Relaxed structures from a DFT study of Y on In's site at the I1 stacking fault on (0001) in InN (P63mc)

They can include metastable forms and reference structures, such as a clean host or a free molecule. Learned potentials proposed many of the starting structures, and made any amorphous part.

A guest at one site (In107N108Y), relaxed in r2SCAN:
216
Lattice="10.6427 -6.1446 0 0 12.2892 0 -1.7738 1.0241 25.7689" pbc="T T T"
N 5.321 -3.073 2.157
N 8.87 -3.074 2.161
N -0.001 0.002 2.161
N 3.547 0.002 2.161
N 7.095 -0.001 2.155
N 1.773 3.072 2.161
N 5.319 3.07 2.161
N 8.868 3.072 2.157
N 0.002 6.143 2.161
N 3.545 6.143 2.161
N 7.094 6.144 2.156
N 1.773 9.217 2.156
In 5.322 -1.024 2.847
In 8.868 -1.024 2.847
In 7.095 2.047 2.847
In 5.321 5.12 2.847
In 8.868 5.12 2.847
In 0 8.193 2.847
In 3.547 8.193 2.847
In 7.094 8.191 2.847
In 1.773 11.264 2.847
In 0.002 2.049 2.857
In 3.545 2.049 2.857
In 1.773 5.117 2.857
N 5.323 -1.025 5.015
N 8.867 -1.023 5.015
N 0.003 2.05 5.029
N 3.544 2.05 5.029
N 7.096 2.046 5.015
N 1.773 5.116 5.029
N 5.323 5.121 5.015
N 8.867 5.12 5.015
N 0 8.194 5.015
N 3.547 8.194 5.015
N 7.093 8.191 5.015
N 1.773 11.263 5.015
In 5.321 -3.073 5.707
In 8.864 -3.071 5.705
In 3.547 -0.005 5.705
In 7.094 0 5.71
In 1.773 3.072 5.739
In 5.325 3.074 5.705
In 8.868 3.072 5.707
In -0.004 6.147 5.705
In 3.551 6.147 5.705
In 7.095 6.144 5.71
In 1.773 9.216 5.71
In -0.001 12.284 5.705
N 5.321 -3.073 7.875
N 8.856 -3.069 7.871
N 3.55 -0.013 7.871
N 7.095 -0.001 7.879
N 1.773 3.072 7.924
N 5.333 3.076 7.871
N 8.868 3.072 7.875
N 7.094 6.144 7.879
N -0.01 6.153 7.871
N 3.556 6.153 7.871
N 1.773 9.217 7.879
N -0.003 12.276 7.871
In 1.773 -1.024 8.572
In 5.325 -1.029 8.572
In 8.869 -1.025 8.572
In -0.029 2.031 8.56
In 3.576 2.031 8.56
In 7.1 2.046 8.572
In 5.32 5.12 8.572
In 8.864 5.116 8.572
In 1.773 5.153 8.56
In -0.002 8.198 8.572
In 3.549 8.198 8.572
In 7.089 8.191 8.572
N 1.774 -1.018 10.743
N 5.337 -1.038 10.74
N 8.875 -1.028 10.743
N -0.069 2.008 10.721
N 3.616 2.008 10.721
N 7.114 2.04 10.74
N 5.315 5.117 10.743
N 8.852 5.107 10.74
N 1.773 5.2 10.721
N -0.003 8.213 10.74
N 3.55 8.213 10.74
N 7.076 8.185 10.74
In 5.321 -3.073 11.446
In 8.841 -3.081 11.436
In 3.569 -0.02 11.436
In 7.1 -0.004 11.439
Y 1.773 3.072 11.406
In 5.349 3.063 11.436
In 8.869 3.072 11.446
In 7.089 6.141 11.439
In -0.007 6.173 11.436
In 3.554 6.173 11.436
In 1.773 9.223 11.439
In -0.022 12.269 11.436
N 5.321 -3.073 13.621
N 8.867 -3.071 13.616
N 3.547 -0.003 13.616
N 7.094 0 13.616
N 5.323 3.073 13.616
N 8.868 3.072 13.621
N -0.002 6.145 13.616
N 3.549 6.145 13.616
N 7.095 6.145 13.616
N 1.773 9.216 13.616
N 0 12.287 13.616
N 1.773 3.072 13.664
In 8.869 -5.12 14.315
In 7.094 -2.047 14.317
In 1.773 1.018 14.332
In 5.32 1.024 14.315
In 8.867 1.023 14.317
In -0.005 4.099 14.332
In 3.552 4.099 14.332
In 7.095 4.097 14.317
In 1.773 7.167 14.315
In 5.322 7.168 14.317
In 0 10.239 14.317
In 3.546 10.239 14.317
N 8.869 -5.121 16.485
N 7.094 -2.048 16.486
N 1.773 1.017 16.498
N 5.32 1.024 16.485
N 8.867 1.024 16.486
N -0.006 4.099 16.497
N 3.553 4.099 16.498
N 7.095 4.096 16.486
N 1.773 7.168 16.485
N 5.322 7.168 16.486
N 0 10.239 16.486
N 3.547 10.239 16.486
In 5.321 -3.073 17.178
In 8.865 -3.074 17.182
In 3.55 -0.003 17.182
In 7.094 0 17.178
In 1.773 3.072 17.171
In 5.324 3.071 17.182
In 8.868 3.072 17.178
In -0.001 6.148 17.182
In 3.548 6.148 17.182
In 7.095 6.144 17.178
In 1.773 9.216 17.178
In -0.003 12.286 17.182
N 5.321 -3.073 19.347
N 8.867 -3.073 19.35
N 7.095 0 19.347
N 1.773 3.072 19.343
N 8.869 3.072 19.347
N 0 6.146 19.35
N 3.547 6.146 19.35
N 7.095 6.144 19.347
N 1.773 9.216 19.347
N -0.002 12.288 19.35
N 3.548 -0.001 19.35
N 5.322 3.071 19.35
In 7.094 -2.048 20.039
In 1.773 1.025 20.036
In 5.322 1.023 20.041
In 8.868 1.024 20.039
In 0 4.095 20.036
In 3.546 4.095 20.036
In 7.095 4.096 20.04
In 1.773 7.169 20.041
In 5.321 7.169 20.04
In 8.868 7.168 20.041
In -0.001 10.24 20.04
In 3.547 10.24 20.04
N 8.868 -5.121 22.209
N 7.095 -2.048 22.208
N 1.773 1.024 22.206
N 5.321 1.023 22.21
N 8.868 1.023 22.208
N -0.001 4.096 22.206
N 3.546 4.096 22.206
N 7.095 4.096 22.208
N 1.773 7.168 22.209
N 5.321 7.168 22.209
N -0.001 10.24 22.209
N 3.547 10.24 22.208
In 5.321 -3.072 22.899
In 8.869 -3.072 22.899
In 0 0 22.899
In 3.546 0 22.898
In 7.095 -0.001 22.9
In 1.773 3.072 22.898
In 5.32 3.072 22.898
In 8.868 3.071 22.899
In -0.001 6.143 22.899
In 3.547 6.143 22.899
In 7.095 6.144 22.9
In 1.773 9.216 22.9
N 5.322 -3.072 25.068
N 8.869 -3.072 25.068
N 0 0.001 25.068
N 3.546 0 25.067
N 7.096 -0.001 25.069
N 1.773 3.072 25.067
N 5.32 3.073 25.067
N 8.868 3.071 25.068
N -0.001 6.143 25.068
N 3.546 6.143 25.068
N 7.096 6.145 25.068
N 1.773 9.215 25.068
In 3.547 -2.048 25.757
In 7.096 -2.049 25.76
In -1.774 1.025 25.76
In 1.773 1.025 25.76
In 5.321 1.024 25.756
In 0 4.096 25.761
In 3.546 4.095 25.76
In 7.094 4.096 25.757
In -1.773 7.167 25.76
In 1.772 7.167 25.76
In 5.32 7.168 25.757
In -0.001 10.241 25.757

A guest at one site (In107N108Y), relaxed in r2SCAN:
216
Lattice="10.6427 -6.1446 0 0 12.2892 0 -1.7738 1.0241 25.7689" pbc="T T T"
N 5.322 -3.072 2.159
N 8.869 -3.073 2.16
N 0 0 2.16
N 3.548 0 2.159
N 7.095 -0.001 2.159
N 1.774 3.072 2.16
N 5.321 3.072 2.159
N 8.869 3.072 2.161
N 0 6.144 2.16
N 3.547 6.144 2.161
N 7.095 6.144 2.16
N 1.774 9.217 2.159
In 7.095 -4.096 2.85
In 8.869 -1.024 2.85
In 7.095 2.048 2.849
In 5.321 5.12 2.85
In 0.001 8.193 2.85
In 3.548 8.193 2.849
In 1.774 -1.024 2.851
In 5.321 -1.024 2.851
In 0.001 2.048 2.851
In 3.548 2.048 2.851
In 1.774 5.12 2.852
In 8.869 5.121 2.852
N 7.096 -4.096 5.018
N 1.774 -1.024 5.02
N 5.322 -1.024 5.02
N 8.87 -1.025 5.018
N 0.001 2.048 5.02
N 3.548 2.048 5.02
N 7.094 2.048 5.018
N 1.774 5.12 5.021
N 5.321 5.119 5.018
N 8.869 5.12 5.021
N 0.001 8.193 5.018
N 3.547 8.194 5.018
In 5.322 -3.074 5.709
In 8.869 -3.073 5.711
In 0 0 5.711
In 3.548 0 5.711
In 7.097 0 5.709
In 1.774 3.072 5.711
In 5.321 3.072 5.711
In 8.868 3.071 5.708
In -0.001 6.146 5.709
In 3.549 6.146 5.708
In 7.094 6.145 5.709
In 1.774 9.217 5.711
N 8.87 -3.073 7.879
N 3.549 -0.001 7.881
N 7.099 0 7.876
N 1.774 3.073 7.881
N 5.321 3.072 7.88
N 8.867 3.068 7.876
N -0.002 6.148 7.877
N 3.55 6.148 7.876
N 7.091 6.145 7.877
N 1.774 9.217 7.88
N 5.323 9.213 7.876
N -0.001 12.288 7.881
In 7.097 -4.098 8.572
In 1.774 -1.024 8.572
In 5.327 -1.027 8.561
In 8.871 -1.025 8.572
In 0 2.048 8.572
In 3.547 2.048 8.573
In 7.094 2.047 8.572
In 1.774 5.126 8.561
In 5.319 5.12 8.572
In 8.864 5.117 8.561
In 0 8.195 8.572
In 3.548 8.195 8.572
N 7.101 -4.101 10.741
N 1.774 -1.021 10.742
N 5.336 -1.033 10.726
N 8.875 -1.027 10.741
N 0.003 2.046 10.742
N 3.545 2.046 10.742
N 7.09 2.044 10.741
N 1.774 5.137 10.726
N 5.315 5.118 10.741
N 8.855 5.112 10.726
N -0.001 8.199 10.741
N 3.549 8.199 10.741
In 5.328 -3.075 11.434
In 8.873 -3.075 11.44
In 3.568 -0.012 11.421
In 7.1 -0.005 11.434
In 1.774 3.095 11.421
In 5.318 3.07 11.44
In 8.863 3.07 11.434
In 7.09 6.14 11.434
In 0.001 6.151 11.434
In 3.546 6.151 11.434
In 1.774 9.221 11.44
In -0.02 12.277 11.421
N 8.876 -3.076 13.617
N 3.606 -0.034 13.59
N 7.113 -0.009 13.609
N 1.774 3.139 13.59
N 5.315 3.068 13.617
N 8.852 3.061 13.609
N 7.077 6.135 13.609
N -0.002 6.165 13.609
N 3.549 6.164 13.609
N 1.774 9.224 13.617
N 5.338 9.205 13.609
N -0.058 12.255 13.59
In 7.102 -2.052 14.313
Y 1.774 1.024 14.315
In 5.346 1.012 14.307
In 8.869 1.024 14.316
In -0.002 4.124 14.307
In 3.55 4.124 14.307
In 7.088 4.092 14.313
In 1.774 7.176 14.313
In 5.321 7.168 14.316
In 8.844 7.156 14.307
In -0.023 10.225 14.307
In 3.571 10.225 14.307
N 3.55 -2.048 16.482
N 7.096 -2.049 16.484
N 5.322 1.021 16.482
N 8.869 1.024 16.486
N 0.001 4.098 16.482
N 3.546 4.098 16.482
N 7.094 4.095 16.484
N 1.774 7.169 16.484
N 5.321 7.168 16.486
N 8.868 7.166 16.482
N -0.002 10.241 16.482
N 1.774 1.024 16.554
In 5.323 -3.073 17.178
In 8.871 -3.074 17.173
In 3.556 -0.006 17.203
In 7.096 -0.001 17.178
In 1.774 3.082 17.203
In 5.319 3.071 17.173
In 8.868 3.072 17.178
In 0 6.146 17.178
In 3.547 6.145 17.178
In 7.094 6.143 17.178
In 1.774 9.219 17.173
In -0.009 12.284 17.203
N 5.322 -3.073 19.347
N 8.87 -3.073 19.344
N 7.096 -0.001 19.347
N 5.321 3.072 19.344
N 8.868 3.071 19.347
N 0 6.145 19.347
N 3.548 6.145 19.347
N 7.094 6.144 19.347
N 1.774 9.218 19.344
N 3.555 -0.004 19.366
N 1.774 3.08 19.366
N -0.007 12.285 19.366
In 8.864 -5.119 20.045
In 7.096 -2.049 20.038
In 1.774 1.024 20.034
In 5.326 1.026 20.045
In 8.869 1.024 20.039
In -0.004 4.099 20.045
In 3.552 4.099 20.045
In 7.094 4.096 20.038
In 1.774 7.169 20.038
In 5.321 7.168 20.039
In -0.001 10.235 20.045
In 3.548 10.235 20.045
N 8.867 -5.12 22.213
N 7.095 -2.048 22.207
N 1.774 1.024 22.206
N 5.323 1.025 22.213
N 8.869 1.024 22.208
N -0.002 4.097 22.213
N 3.549 4.097 22.213
N 7.095 4.096 22.207
N 1.774 7.168 22.207
N 5.321 7.168 22.208
N 0 10.239 22.213
N 3.548 10.238 22.213
In 5.323 -3.073 22.901
In 8.868 -3.072 22.903
In 0.001 0 22.898
In 3.547 0 22.898
In 7.096 -0.001 22.901
In 1.774 3.071 22.898
In 5.323 3.073 22.903
In 8.868 3.071 22.901
In 0 6.146 22.901
In 3.548 6.146 22.901
In 7.094 6.144 22.901
In 1.774 9.215 22.903
N 5.322 -3.073 25.07
N 8.869 -3.072 25.071
N 0 0 25.067
N 3.548 0 25.067
N 7.096 -0.001 25.07
N 1.774 3.072 25.067
N 5.322 3.072 25.071
N 8.868 3.072 25.07
N 0 6.145 25.069
N 3.548 6.145 25.07
N 7.095 6.144 25.069
N 1.774 9.216 25.071
In 3.548 -2.048 25.759
In 7.095 -2.048 25.761
In -1.773 1.023 25.76
In 1.774 1.024 25.759
In 5.321 1.023 25.759
In 0.001 4.096 25.76
In 3.547 4.096 25.759
In 7.095 4.096 25.761
In -1.774 7.168 25.761
In 1.774 7.168 25.761
In 5.322 7.168 25.761
In 0 10.241 25.759

A guest at one site (In107N108Y), relaxed in r2SCAN:
216
Lattice="10.6427 -6.1446 0 0 12.2892 0 -1.7738 1.0241 25.7689" pbc="T T T"
N 8.868 -3.071 2.153
N 3.548 0.004 2.167
N 7.097 -0.001 2.152
N 1.777 3.07 2.167
N 5.318 3.07 2.167
N 8.87 3.074 2.153
N -0.002 6.145 2.153
N 3.548 6.146 2.152
N 7.097 6.145 2.153
N 1.775 9.215 2.153
N 5.321 9.215 2.153
N -0.002 12.288 2.152
In 7.095 -4.096 2.845
In 5.325 -1.027 2.843
In 8.869 -1.024 2.848
In -0.004 2.046 2.843
In 7.099 2.046 2.843
In 1.773 5.125 2.843
In 5.322 5.125 2.843
In 8.869 5.12 2.848
In 0 8.193 2.845
In 3.548 8.193 2.848
In 1.77 11.262 2.843
In 3.548 2.048 2.877
N 7.095 -4.096 5.012
N 5.331 -1.033 5.009
N 8.868 -1.024 5.017
N -0.012 2.044 5.009
N 7.108 2.044 5.009
N 1.771 5.133 5.009
N 5.324 5.133 5.009
N 8.87 5.121 5.017
N 0 8.193 5.012
N 3.548 8.192 5.017
N 1.764 11.256 5.009
N 3.548 2.048 5.063
In 8.863 -3.071 5.709
In 0.001 0 5.712
In 3.548 -0.033 5.698
In 7.094 0 5.712
In 1.745 3.089 5.698
In 5.35 3.089 5.698
In 8.875 3.074 5.709
In -0.004 6.149 5.709
In 3.548 6.143 5.712
In 7.1 6.149 5.709
In 1.772 9.211 5.709
In 5.323 9.211 5.709
N 8.848 -3.064 7.877
N 3.548 -0.081 7.858
N 0.007 0.004 7.883
N 7.088 0.004 7.883
N 1.704 3.113 7.858
N 5.392 3.113 7.858
N 8.89 3.081 7.877
N 3.548 6.136 7.883
N -0.018 6.158 7.877
N 7.113 6.158 7.877
N 1.771 9.195 7.877
N 5.325 9.195 7.877
Y 3.548 2.048 8.538
In 7.095 -4.096 8.581
In 5.326 -1.055 8.571
In 8.863 -1.02 8.573
In -0.028 2.059 8.571
In 7.124 2.059 8.571
In 1.75 5.14 8.571
In 5.346 5.14 8.571
In 8.875 5.124 8.573
In 0 8.193 8.581
In 3.548 8.185 8.573
In 1.769 11.235 8.571
N 5.32 -1.027 10.745
N 8.868 -1.024 10.744
N -0.001 2.05 10.745
N 7.097 2.05 10.745
N 1.771 5.12 10.745
N 5.324 5.12 10.745
N 8.87 5.121 10.744
N 3.548 8.192 10.744
N 1.775 11.263 10.745
N 7.095 -4.096 10.75
N 3.548 2.048 10.785
N 0 8.193 10.75
In 8.868 -3.07 11.444
In 0.002 0.001 11.437
In 7.094 0.001 11.437
In 8.87 3.074 11.444
In -0.002 6.144 11.444
In 3.548 6.143 11.437
In 7.097 6.144 11.444
In 1.775 9.215 11.444
In 5.32 9.215 11.444
In 3.548 -0.004 11.459
In 1.771 3.074 11.459
In 5.325 3.074 11.459
N 8.868 -3.071 13.619
N 0.001 0.001 13.614
N 3.548 -0.007 13.631
N 7.094 0.001 13.614
N 1.768 3.075 13.631
N 5.327 3.075 13.631
N 8.87 3.074 13.619
N -0.002 6.145 13.619
N 3.548 6.143 13.614
N 7.097 6.145 13.619
N 1.774 9.215 13.619
N 5.321 9.215 13.619
In 8.871 -5.12 14.315
In 7.093 -2.047 14.315
In 1.773 1.024 14.318
In 5.322 1.024 14.319
In 8.867 1.025 14.315
In -0.005 4.099 14.322
In 3.547 4.097 14.318
In 7.1 4.099 14.322
In 1.774 7.166 14.315
In 5.321 7.166 14.315
In 0.002 10.242 14.315
In 3.547 10.235 14.322
N 8.869 -5.12 16.484
N 7.094 -2.048 16.484
N 1.773 1.024 16.487
N 5.322 1.024 16.487
N 8.868 1.024 16.484
N -0.002 4.097 16.489
N 3.547 4.096 16.487
N 7.097 4.097 16.49
N 1.774 7.168 16.484
N 5.321 7.168 16.484
N 0.001 10.241 16.484
N 3.547 10.239 16.49
In 5.322 -3.074 17.177
In 8.868 -3.073 17.177
In 0 0 17.177
In 3.547 -0.001 17.177
In 7.095 0 17.178
In 1.773 3.072 17.176
In 5.322 3.072 17.177
In 8.87 3.072 17.177
In -0.001 6.146 17.177
In 3.547 6.145 17.177
In 7.096 6.146 17.178
In 1.773 9.215 17.178
N 5.322 -3.073 19.346
N 8.869 -3.073 19.346
N 0 0 19.346
N 3.547 0 19.345
N 7.095 0 19.346
N 1.774 3.072 19.345
N 5.321 3.072 19.345
N 8.869 3.072 19.346
N 0 6.145 19.346
N 3.547 6.144 19.346
N 7.095 6.145 19.347
N 1.773 9.216 19.347
In 8.869 -5.12 20.038
In 3.548 -2.048 20.036
In 7.095 -2.049 20.037
In 1.774 1.024 20.037
In 5.321 1.024 20.037
In 8.869 1.024 20.037
In 0 4.096 20.036
In 3.547 4.096 20.037
In 7.095 4.096 20.036
In 1.774 7.168 20.038
In 5.321 7.168 20.037
In 0 10.241 20.037
N 8.87 -5.12 22.207
N 3.548 -2.047 22.205
N 7.096 -2.049 22.206
N 1.774 1.025 22.205
N 5.32 1.024 22.206
N 8.87 1.023 22.206
N 0.001 4.096 22.205
N 3.547 4.096 22.205
N 7.094 4.096 22.205
N 1.774 7.167 22.207
N 5.32 7.168 22.206
N 0 10.242 22.206
In 5.321 -3.072 22.895
In 8.87 -3.072 22.898
In 0.001 0.001 22.898
In 3.546 0 22.898
In 7.095 0 22.894
In 1.774 3.072 22.899
In 5.32 3.073 22.898
In 8.869 3.072 22.895
In 0 6.143 22.898
In 3.548 6.143 22.898
In 7.095 6.144 22.894
In 1.774 9.217 22.894
N 5.321 -3.072 25.063
N 8.871 -3.071 25.068
N 0.002 0.001 25.068
N 3.545 0.001 25.067
N 7.095 0 25.062
N 1.774 3.072 25.068
N 5.319 3.074 25.067
N 8.869 3.072 25.063
N 0 6.142 25.068
N 3.548 6.142 25.068
N 7.096 6.145 25.062
N 1.774 9.216 25.062
In 8.868 -5.121 25.754
In 3.547 -2.049 25.754
In 7.095 -2.047 25.754
In 1.774 1.027 25.764
In 5.322 1.024 25.754
In 8.868 1.024 25.754
In 0.002 4.095 25.764
In 3.545 4.095 25.764
In 7.095 4.097 25.754
In 1.774 7.169 25.754
In 5.322 7.168 25.754
In 0.001 10.24 25.754

A guest at one site (In107N108Y), relaxed in r2SCAN:
216
Lattice="10.6427 -6.1446 0 0 12.2892 0 -1.7738 1.0241 25.7689" pbc="T T T"
N 5.322 -3.073 2.162
N 8.869 -3.072 2.162
N 0 0 2.163
N 3.548 0 2.16
N 7.096 -0.001 2.164
N 1.774 3.072 2.16
N 5.321 3.072 2.16
N 8.87 3.072 2.162
N 0 6.144 2.162
N 3.548 6.144 2.163
N 7.096 6.144 2.163
N 1.774 9.216 2.163
In 7.096 -4.096 2.853
In 1.775 -1.024 2.853
In 5.321 -1.024 2.852
In 8.87 -1.025 2.854
In 0.001 2.048 2.853
In 3.548 2.048 2.852
In 7.095 2.049 2.852
In 1.774 5.12 2.853
In 5.322 5.119 2.853
In 8.87 5.12 2.854
In 0 8.192 2.853
In 3.548 8.192 2.854
N 7.097 -4.096 5.022
N 1.774 -1.023 5.022
N 5.321 -1.024 5.021
N 8.87 -1.025 5.023
N 0.001 2.048 5.022
N 3.548 2.048 5.021
N 7.095 2.049 5.021
N 1.774 5.12 5.022
N 5.321 5.12 5.022
N 8.87 5.121 5.022
N 0.001 8.192 5.022
N 3.548 8.192 5.022
In 5.322 -3.072 5.711
In 8.871 -3.073 5.715
In 0.001 0.001 5.714
In 3.548 0.001 5.714
In 7.096 0 5.71
In 1.774 3.072 5.714
In 5.321 3.071 5.714
In 8.869 3.072 5.711
In 0.002 6.144 5.715
In 3.547 6.143 5.714
In 7.095 6.144 5.711
In 1.774 9.217 5.711
N 5.322 -3.073 7.879
N 8.871 -3.074 7.884
N 0 0.002 7.884
N 3.548 0.002 7.883
N 7.096 -0.001 7.879
N 1.774 3.072 7.882
N 5.32 3.071 7.883
N 8.869 3.072 7.879
N 0.002 6.143 7.884
N 3.546 6.143 7.884
N 7.094 6.144 7.879
N 1.774 9.218 7.879
In 1.774 -1.024 8.572
In 5.323 -1.024 8.57
In 8.869 -1.024 8.572
In 0.003 2.049 8.579
In 3.546 2.049 8.579
In 7.096 2.047 8.57
In 1.774 5.117 8.579
In 5.322 5.12 8.572
In 8.868 5.12 8.57
In 0.001 8.194 8.57
In 3.547 8.193 8.57
In 7.095 8.192 8.57
N 1.774 -1.024 10.741
N 5.325 -1.025 10.737
N 8.869 -1.024 10.741
N 7.098 2.046 10.737
N 0.005 2.05 10.75
N 3.544 2.05 10.75
N 1.774 5.115 10.75
N 5.322 5.12 10.741
N 8.867 5.12 10.737
N 0.001 8.195 10.737
N 3.547 8.195 10.737
N 7.094 8.19 10.737
In 5.322 -3.073 11.432
In 8.866 -3.074 11.431
In 3.551 -0.003 11.431
In 7.096 0 11.436
In 5.326 3.071 11.431
In 8.869 3.072 11.432
In 0 6.148 11.431
In 3.549 6.148 11.431
In 7.095 6.144 11.436
In 1.774 9.217 11.436
In -0.003 12.286 11.431
In 1.774 3.072 11.464
N 5.322 -3.073 13.605
N 8.857 -3.076 13.603
N 3.556 -0.009 13.604
N 7.094 0.001 13.611
N 5.334 3.069 13.603
N 8.869 3.072 13.605
N 7.097 6.145 13.611
N -0.003 6.156 13.603
N 3.551 6.156 13.603
N 1.774 9.215 13.611
N -0.008 12.28 13.603
N 1.774 3.072 13.656
In 8.871 -5.12 14.311
In 7.089 -2.046 14.309
In 1.774 0.991 14.3
In 5.32 1.025 14.311
In 8.864 1.028 14.309
In -0.028 4.112 14.299
In 3.576 4.112 14.299
In 7.101 4.098 14.309
In 1.774 7.166 14.311
In 5.326 7.173 14.309
In -0.001 10.234 14.309
In 3.549 10.234 14.309
N 8.876 -5.117 16.483
N 7.075 -2.04 16.477
N 1.774 0.944 16.459
N 5.314 1.028 16.483
N 8.851 1.037 16.477
N -0.069 4.136 16.459
N 3.617 4.136 16.459
N 7.116 4.104 16.477
N 1.774 7.16 16.483
N 5.339 7.182 16.477
N -0.003 10.219 16.477
N 3.551 10.218 16.477
Y 1.774 3.072 17.143
In 5.321 -3.073 17.181
In 8.84 -3.062 17.171
In 3.553 -0.031 17.171
In 7.089 0.003 17.173
In 5.35 3.083 17.171
In 8.869 3.072 17.181
In 7.102 6.148 17.173
In -0.024 6.164 17.171
In 3.572 6.164 17.171
In 1.774 9.209 17.173
In -0.005 12.258 17.171
N 5.322 -3.073 19.35
N 8.868 -3.071 19.344
N 3.547 -0.003 19.344
N 7.095 0 19.344
N 5.323 3.074 19.344
N 8.869 3.072 19.35
N -0.002 6.145 19.344
N 3.55 6.145 19.344
N 7.096 6.145 19.344
N 1.774 9.216 19.344
N 0.001 12.286 19.344
N 1.774 3.072 19.39
In 8.87 -5.12 20.035
In 7.094 -2.047 20.041
In 5.32 1.024 20.035
In 8.867 1.024 20.041
In 7.096 4.098 20.041
In 1.774 7.167 20.035
In 5.323 7.168 20.041
In 0.001 10.239 20.041
In 3.547 10.239 20.041
In 1.774 1.018 20.056
In -0.004 4.099 20.056
In 3.552 4.099 20.056
N 8.87 -5.121 22.206
N 7.094 -2.048 22.21
N 1.774 1.017 22.222
N 5.321 1.024 22.206
N 8.868 1.024 22.21
N -0.005 4.099 22.221
N 3.553 4.099 22.222
N 7.096 4.097 22.21
N 1.774 7.167 22.206
N 5.323 7.169 22.21
N 0 10.239 22.21
N 3.548 10.239 22.21
In 5.322 -3.073 22.901
In 8.866 -3.074 22.904
In 3.551 -0.003 22.905
In 7.094 0 22.9
In 1.774 3.072 22.895
In 5.325 3.071 22.905
In 8.869 3.072 22.901
In 0 6.148 22.905
In 3.548 6.148 22.905
In 7.096 6.145 22.901
In 1.774 9.215 22.901
In -0.003 12.286 22.905
N 5.322 -3.073 25.07
N 8.868 -3.073 25.073
N 3.549 -0.001 25.073
N 7.095 0 25.07
N 1.774 3.072 25.067
N 5.323 3.071 25.073
N 8.869 3.072 25.07
N 0 6.146 25.073
N 3.548 6.146 25.073
N 7.096 6.144 25.07
N 1.774 9.216 25.07
N -0.001 12.288 25.073
In 3.548 -2.049 25.762
In 7.095 -2.048 25.762
In -1.774 1.023 25.764
In 1.774 1.025 25.759
In 5.323 1.023 25.764
In 0.001 4.096 25.759
In 3.547 4.096 25.759
In 7.096 4.096 25.763
In -1.774 7.169 25.762
In 1.774 7.169 25.764
In 5.322 7.169 25.763
In 0 10.24 25.763
